Relaxed structures from a DFT study of a vacancy of O next to a vacancy of O in Al2O3 (R-3c)

They can include metastable forms, forms that only their symmetry keeps from distorting, and reference structures, such as a clean host or a free molecule. Many lattices were held, and may come from another functional. Learned potentials proposed many of the starting structures, and made any amorphous part.

A supercell with the defect (76 Al and 112 O atoms, charge +2), relaxed in r2SCAN:
188
Lattice="4.7596 10.9917 -4.3321 7.1393 -9.6178 -4.3321 -11.8989 -1.374 -4.3321" pbc="T T T"
Al 0 0 -11.126
Al 0.008 -2.758 -10.595
Al -2.375 1.378 -10.583
Al 2.396 1.389 -10.602
O -3.135 -2.909 -9.784
O 4.05 -1.272 -9.753
O 1.504 -0.022 -9.786
O 6.224 -0.004 -9.75
O -3.106 -5.395 -9.748
O -0.927 -4.111 -9.74
O 1.653 -2.863 -9.749
O -0.737 -1.237 -9.708
O -3.255 0 -9.703
O -0.724 1.237 -9.699
O 4.032 1.259 -9.742
O -3.105 2.852 -9.735
O 1.647 2.851 -9.738
O -0.924 4.118 -9.74
O -3.11 5.381 -9.745
Al -2.435 -1.474 -9.028
Al -4.76 -5.493 -8.903
Al 0.003 -5.487 -8.904
Al 2.429 -1.407 -8.912
Al 7.138 -1.386 -8.916
Al -4.76 2.752 -8.905
Al 0.003 2.763 -8.895
Al 4.755 2.752 -8.901
Al -2.383 6.87 -8.913
Al 0.182 0.011 -8.539
Al -4.758 -8.232 -8.413
Al -2.381 -4.15 -8.437
Al 2.377 -4.13 -8.424
Al -4.76 0.004 -8.42
Al 4.763 0.007 -8.418
Al 9.516 -0.004 -8.431
Al -2.383 4.124 -8.426
Al 2.382 4.121 -8.415
Al -4.755 8.24 -8.427
O -3.844 -9.614 -7.579
O -6.405 -8.362 -7.565
O -1.669 -8.346 -7.577
O -4.031 -6.752 -7.572
O 0.727 -6.755 -7.58
O -6.215 -5.491 -7.575
O -1.457 -5.486 -7.576
O 3.307 -5.506 -7.589
O -4.018 -4.226 -7.585
O 0.727 -4.226 -7.585
O 5.486 -4.223 -7.581
O -6.408 -2.632 -7.585
O -1.641 -2.551 -7.622
O 3.104 -2.64 -7.585
O 7.864 -2.639 -7.599
O -3.819 -1.382 -7.616
O 0.916 -1.358 -7.593
O 5.679 -1.374 -7.586
O 10.439 -1.367 -7.573
O -6.409 -0.113 -7.583
O 3.108 -0.116 -7.585
O 7.873 -0.108 -7.579
O -4.026 1.472 -7.554
O 0.719 1.459 -7.572
O 5.49 1.488 -7.584
O 10.246 1.482 -7.577
O -6.214 2.739 -7.575
O -1.458 2.729 -7.571
O 3.3 2.747 -7.578
O 8.067 2.742 -7.573
O -4.021 3.994 -7.563
O 0.725 3.998 -7.574
O 5.49 4.009 -7.579
O -6.41 5.605 -7.579
O -1.646 5.604 -7.586
O 3.11 5.611 -7.583
O -3.835 6.867 -7.582
O 0.924 6.873 -7.589
O -6.416 8.128 -7.58
O -1.646 8.14 -7.591
O -4.031 9.733 -7.587
Al -4.767 -2.755 -6.756
Al 9.513 -2.764 -6.762
Al -7.141 -6.866 -6.738
Al -2.388 -6.859 -6.727
Al 2.372 -6.859 -6.734
Al 0.018 -2.741 -6.744
Al 4.755 -2.747 -6.738
Al -7.147 1.366 -6.747
Al -2.382 1.416 -6.703
Al 2.394 1.374 -6.727
Al 7.13 1.372 -6.746
Al -4.757 5.491 -6.745
Al 0.003 5.498 -6.742
Al 4.76 5.495 -6.739
Al -2.396 9.603 -6.727
Al -4.763 -5.498 -6.255
Al -0.003 -5.491 -6.252
Al -7.153 -1.374 -6.27
Al -2.379 -1.415 -6.292
Al 2.388 -1.366 -6.25
Al 7.111 -1.387 -6.283
Al -9.514 2.747 -6.258
Al -4.778 2.741 -6.253
Al 4.764 2.751 -6.253
Al -2.372 6.859 -6.27
Al 2.381 6.866 -6.259
Al 7.139 6.87 -6.257
Al 2.38 -9.617 -6.203
Al 4.766 -5.48 -6.234
Al 0.007 2.755 -6.241
O 4.033 -9.726 -5.421
O 1.657 -8.127 -5.417
O 6.406 -8.136 -5.418
O -0.925 -6.867 -5.414
O 3.84 -6.876 -5.423
O -3.113 -5.605 -5.41
O 1.651 -5.604 -5.418
O 6.414 -5.605 -5.397
O -5.485 -3.999 -5.423
O -0.738 -3.994 -5.433
O 4.025 -4.007 -5.414
O 6.213 -2.751 -5.417
O -8.059 -2.747 -5.419
O -3.302 -2.729 -5.426
O 1.454 -2.74 -5.422
O -10.25 -1.488 -5.413
O -5.478 -1.459 -5.425
O -0.734 -1.471 -5.442
O 4.034 -1.482 -5.418
O -7.867 0.116 -5.411
O 1.649 0.113 -5.413
O 6.424 0.113 -5.421
O -10.438 1.374 -5.411
O -5.676 1.358 -5.404
O -0.941 1.382 -5.381
O 3.841 1.375 -5.416
O -7.863 2.64 -5.412
O -3.118 2.552 -5.375
O 1.649 2.632 -5.413
O 6.428 2.63 -5.412
O -5.486 4.227 -5.411
O -0.741 4.226 -5.412
O 4.035 4.232 -5.413
O -3.302 5.487 -5.42
O 1.456 5.49 -5.422
O 6.22 5.496 -5.41
O -0.729 6.752 -5.425
O 4.028 6.761 -5.416
O 1.645 8.362 -5.431
O 6.408 8.357 -5.417
O 3.832 9.624 -5.424
Al 4.763 -8.24 -4.565
Al -2.377 -4.124 -4.57
Al 2.377 -4.119 -4.572
Al -9.522 -0.007 -4.579
Al 0 -0.004 -4.577
Al 4.764 0.003 -4.58
Al -2.379 4.15 -4.56
Al 2.383 4.121 -4.575
Al 4.758 8.241 -4.582
Al -4.94 -0.011 -4.458
Al 2.381 -6.867 -4.082
Al -4.762 -2.763 -4.101
Al 0 -2.752 -4.091
Al 4.757 -2.747 -4.09
Al -7.188 1.407 -4.084
Al 2.376 1.371 -4.085
Al 0 5.492 -4.093
Al 4.763 5.493 -4.092
Al -2.324 1.474 -3.969
O 0.919 -4.123 -3.254
O -1.655 -2.852 -3.262
O 3.104 -2.858 -3.252
O 0.711 -1.256 -3.253
O -4.035 -1.237 -3.298
O -1.504 0 -3.294
O -4.021 1.237 -3.289
O 3.114 5.381 -3.251
O 3.111 -5.386 -3.248
O -6.263 0.022 -3.212
O 3.298 0 -3.249
O 0.715 1.261 -3.244
O -1.625 2.909 -3.213
O 3.105 2.856 -3.246
O 0.926 4.125 -3.248
Al -2.384 -1.378 -2.414
Al 2.375 -1.377 -2.412
Al 0.028 2.76 -2.382
Al 0.009 0.001 -1.918
